Relaxed structures from a DFT study of the gas-phase abstraction WF6 + CH3 → WF5 + CH3F

They can include metastable forms and fragments. Learned potentials proposed many of the starting structures.

The products' complex (1 C, 6 F, 3 H and 1 W atoms, doublet), relaxed in ωB97X-D3(BJ):
11
pbc="F F F"
W 0.148 -0.134 1.342
F 0.939 0.142 2.987
F -0.216 1.595 0.815
F -1.556 -0.235 2.154
F -0.774 -0.444 -0.682
F 1.818 -0.013 0.431
F 0.213 -1.957 1.183
C -0.23 0.163 -1.865
H -0.4 1.242 -1.773
H 0.838 -0.082 -1.888
H -0.782 -0.276 -2.703

The reactants' complex (1 C, 6 F, 3 H and 1 W atoms, doublet), relaxed in ωB97X-D3(BJ):
11
pbc="F F F"
W 0.566 -0.662 -1.161
F 2.357 -0.673 -1.567
F 0.663 1.135 -0.807
F 0.966 -1.05 0.585
F -1.226 -0.66 -0.77
F 0.178 -0.29 -2.917
F 0.477 -2.458 -1.534
C -0.995 1.165 2.043
H -1.834 0.467 2.016
H -1.056 2.113 1.505
H -0.095 0.915 2.608
